Relaxed structures: P-4m2 HgCdTe2(001) [zincblende (100)] on C2/c Y2SiO5(10-1)

4 cells of HgCdTe2(001) on 1 of Y2SiO5(10-1), with [1-10] along [010]; the film is strained by +2.9% and −4.2% in the plane and +1.1% along its normal. The learned potential PET-MAD placed the film on the substrate, for up to three pairs of terminations. DFT then relaxed up to 6 Å on each side of the interface, with the rest of the substrate held and the rest of the film rigid, and the same atoms of each slab alone.

The strained slab of P-4m2 HgCdTe2(001) [zincblende (100)] alone (16 Cd, 16 Hg and 32 Te atoms), relaxed in r2SCAN+rVV10:
64
Lattice="6.704 0 0 0 12.4875 0 0 0 38.4" pbc="T T F"
Hg 3.006 4.929 7.428
Hg 3.005 11.173 7.428
Te 1.1 3.11 7.545
Te 1.099 9.355 7.544
Te 4.908 0.507 7.552
Te 4.908 6.75 7.55
Cd 6.351 4.927 9.238
Cd 6.35 11.169 9.238
Cd 2.999 1.806 9.284
Cd 2.999 8.049 9.282
Te 1.328 0.22 10.913
Te 4.68 3.378 10.914
Te 1.329 6.465 10.912
Te 4.679 9.621 10.913
Hg 6.358 1.799 12.576
Hg 3.006 4.921 12.576
Hg 6.358 8.043 12.576
Hg 3.006 11.165 12.576
Te 4.682 0.238 14.24
Te 1.33 3.36 14.24
Te 4.682 6.482 14.24
Te 1.33 9.604 14.24
Cd 3.006 1.799 15.89
Cd 6.358 4.921 15.89
Cd 3.006 8.043 15.89
Cd 6.358 11.165 15.89
Te 1.33 0.238 17.54
Te 4.682 3.36 17.54
Te 1.33 6.482 17.54
Te 4.682 9.604 17.54
Hg 6.358 1.799 19.204
Hg 3.006 4.921 19.204
Hg 6.358 8.043 19.204
Hg 3.006 11.165 19.204
Te 4.682 0.238 20.868
Te 1.33 3.36 20.868
Te 4.682 6.482 20.868
Te 1.33 9.604 20.868
Cd 3.006 1.799 22.518
Cd 6.358 4.921 22.518
Cd 3.006 8.043 22.518
Cd 6.358 11.165 22.518
Te 1.33 0.238 24.168
Te 4.682 3.36 24.168
Te 1.33 6.482 24.168
Te 4.682 9.604 24.168
Hg 6.358 1.799 25.832
Hg 3.006 4.921 25.832
Hg 6.358 8.043 25.832
Hg 3.006 11.165 25.832
Te 4.686 0.253 27.494
Te 1.335 3.337 27.494
Te 4.686 6.497 27.494
Te 1.335 9.58 27.494
Cd 6.367 4.921 29.12
Cd 6.367 11.165 29.12
Cd 3.011 1.796 29.17
Cd 3.011 8.04 29.17
Te 4.461 3.619 30.857
Te 1.563 6.218 30.864
Te 4.461 9.863 30.857
Te 1.563 12.462 30.864
Hg 6.36 1.794 30.973
Hg 6.36 8.038 30.973

The interface (16 Cd, 16 Hg, 80 O, 16 Si, 32 Te and 32 Y atoms), relaxed in r2SCAN+rVV10:
192
Lattice="6.704 0 0 0 12.4875 0 0 0 60.48" pbc="T T F"
O 3.948 6.205 7.34
O 6.107 12.444 7.342
O 1.373 5.324 7.778
O 1.976 11.562 7.776
Y 5.903 5.537 7.926
Y 4.15 11.778 7.923
Si 2.784 5.902 8.408
Si 0.568 12.144 8.409
O 6 3.556 8.532
O 4.055 9.799 8.533
Y 1.461 3.179 9.04
Y 1.892 9.421 9.04
O 0.897 0.965 9.347
O 3.217 4.616 9.348
O 2.464 7.208 9.35
O 0.14 10.86 9.355
O 5.678 5.846 10.065
O 4.377 12.091 10.061
O 3.307 2.072 10.181
O 0.044 8.314 10.182
Y 4.96 3.655 10.46
Y 5.098 9.901 10.46
Si 3.933 0.823 11.012
O 0.611 3.321 10.971
Si 6.122 7.066 11.016
O 2.741 9.565 10.971
Y 0.798 1.146 11.637
Y 2.554 7.391 11.639
O 5.234 1.468 11.772
O 4.821 7.712 11.774
O 2.868 0.327 12.131
O 0.482 6.572 12.138
O 2.921 5.271 12.373
O 0.429 11.515 12.373
O 5.29 4.165 12.776
Y 0.849 4.43 12.848
O 4.766 10.408 12.776
Y 2.503 10.674 12.848
Si 3.963 4.789 13.52
Si 6.093 11.032 13.52
O 0.649 2.274 13.591
O 2.703 8.518 13.591
Y 5.062 1.943 14.071
Y 4.994 8.187 14.071
O 3.344 3.474 14.262
O 0.009 9.718 14.262
O 4.334 6.005 14.513
O 5.722 12.249 14.513
O 0.982 4.715 15.1
O 2.37 10.959 15.1
O 3.361 1.002 15.351
O 6.695 7.246 15.351
Y 1.642 2.533 15.542
Y 1.71 8.777 15.542
O 6.055 2.202 16.022
O 4.001 8.446 16.022
Si 0.611 5.932 16.094
Si 2.741 12.175 16.094
Y 5.855 0.046 16.765
O 1.414 0.312 16.837
Y 4.201 6.29 16.765
O 1.938 6.556 16.837
O 6.266 5.444 17.24
O 3.79 11.688 17.24
O 3.79 4.157 17.44
O 6.266 10.4 17.44
O 1.414 3.046 17.842
O 1.938 9.289 17.842
Y 5.855 3.311 17.915
Y 4.201 9.555 17.915
Si 2.741 3.669 18.586
Si 0.611 9.913 18.586
O 6.055 1.155 18.657
O 4.001 7.399 18.657
Y 1.642 0.824 19.138
Y 1.71 7.068 19.138
O 3.361 2.355 19.329
O 6.695 8.599 19.329
O 2.37 4.886 19.58
O 0.982 11.13 19.58
O 5.722 3.596 20.166
O 4.334 9.84 20.166
O 0.009 6.127 20.417
O 3.344 12.37 20.417
Y 5.062 1.414 20.608
Y 4.994 7.658 20.608
O 0.649 1.083 21.089
O 2.703 7.327 21.089
Si 6.093 4.812 21.16
Si 3.963 11.056 21.16
Y 2.515 5.155 21.829
Y 0.843 11.412 21.826
O 4.765 5.434 21.89
O 5.286 11.667 21.913
O 0.428 4.334 22.314
O 2.906 10.562 22.29
O 0.456 9.285 22.536
O 2.877 3.016 22.568
O 5.243 1.878 22.905
O 4.804 8.15 22.926
Y 0.8 2.206 23.022
Y 2.524 8.438 22.996
O 0.642 0.035 23.715
Si 3.956 2.534 23.688
O 2.735 6.264 23.695
Si 6.121 8.78 23.682
Y 5.096 5.952 24.19
Y 5.011 12.18 24.233
O 0.055 7.493 24.449
O 3.371 1.287 24.553
O 4.421 3.776 24.603
O 5.729 9.986 24.681
O 2.386 8.646 25.245
O 0.928 2.4 25.282
O 3.24 11.225 25.311
O 0.133 4.991 25.44
Y 1.892 6.439 25.642
Y 1.505 0.215 25.654
O 4.053 6.115 26.099
Si 2.777 9.917 26.173
O 6.056 12.293 26.153
Si 0.635 3.661 26.283
Y 4.289 4.159 26.772
O 2.071 4.187 26.915
Y 5.953 10.353 26.856
O 1.439 10.505 26.936
O 3.947 9.483 27.206
O 6.196 3.297 27.352
Hg 2.961 9.398 29.396
Te 0.994 7.591 29.548
Te 0.936 1.212 29.6
Hg 2.666 3.201 29.582
Te 4.657 4.948 29.909
Te 4.846 11.23 29.959
Cd 6.163 2.979 31.336
Cd 6.239 9.235 31.412
Cd 2.724 0.016 31.462
Cd 2.679 6.285 31.485
Te 4.498 1.51 33.084
Te 1.113 4.56 33.058
Te 4.5 7.75 33.078
Te 1.168 10.821 33.097
Hg 2.844 3.061 34.734
Hg 6.196 6.183 34.734
Hg 2.844 9.305 34.734
Hg 6.196 12.427 34.734
Te 1.168 1.5 36.398
Te 4.52 4.622 36.398
Te 1.168 7.744 36.398
Te 4.52 10.866 36.398
Cd 6.196 3.061 38.048
Cd 2.844 6.183 38.048
Cd 6.196 9.305 38.048
Cd 2.844 12.427 38.048
Te 4.52 1.5 39.698
Te 1.168 4.622 39.698
Te 4.52 7.744 39.698
Te 1.168 10.866 39.698
Hg 2.844 3.061 41.362
Hg 6.196 6.183 41.362
Hg 2.844 9.305 41.362
Hg 6.196 12.427 41.362
Te 1.168 1.5 43.026
Te 4.52 4.622 43.026
Te 1.168 7.744 43.026
Te 4.52 10.866 43.026
Cd 6.196 3.061 44.676
Cd 2.844 6.183 44.676
Cd 6.196 9.305 44.676
Cd 2.844 12.427 44.676
Te 4.52 1.5 46.326
Te 1.168 4.622 46.326
Te 4.52 7.744 46.326
Te 1.168 10.866 46.326
Hg 2.844 3.061 47.99
Hg 6.196 6.183 47.99
Hg 2.844 9.305 47.99
Hg 6.196 12.427 47.99
Te 1.173 1.476 49.652
Te 4.524 4.637 49.652
Te 1.173 7.72 49.652
Te 4.524 10.881 49.652
Cd 6.204 3.061 51.278
Cd 2.849 6.179 51.329
Cd 6.204 9.305 51.278
Cd 2.849 12.423 51.329
Te 4.298 1.759 53.015
Te 1.401 4.357 53.022
Te 4.298 8.003 53.015
Te 1.401 10.601 53.022
Hg 6.197 6.178 53.131
Hg 6.197 12.422 53.131
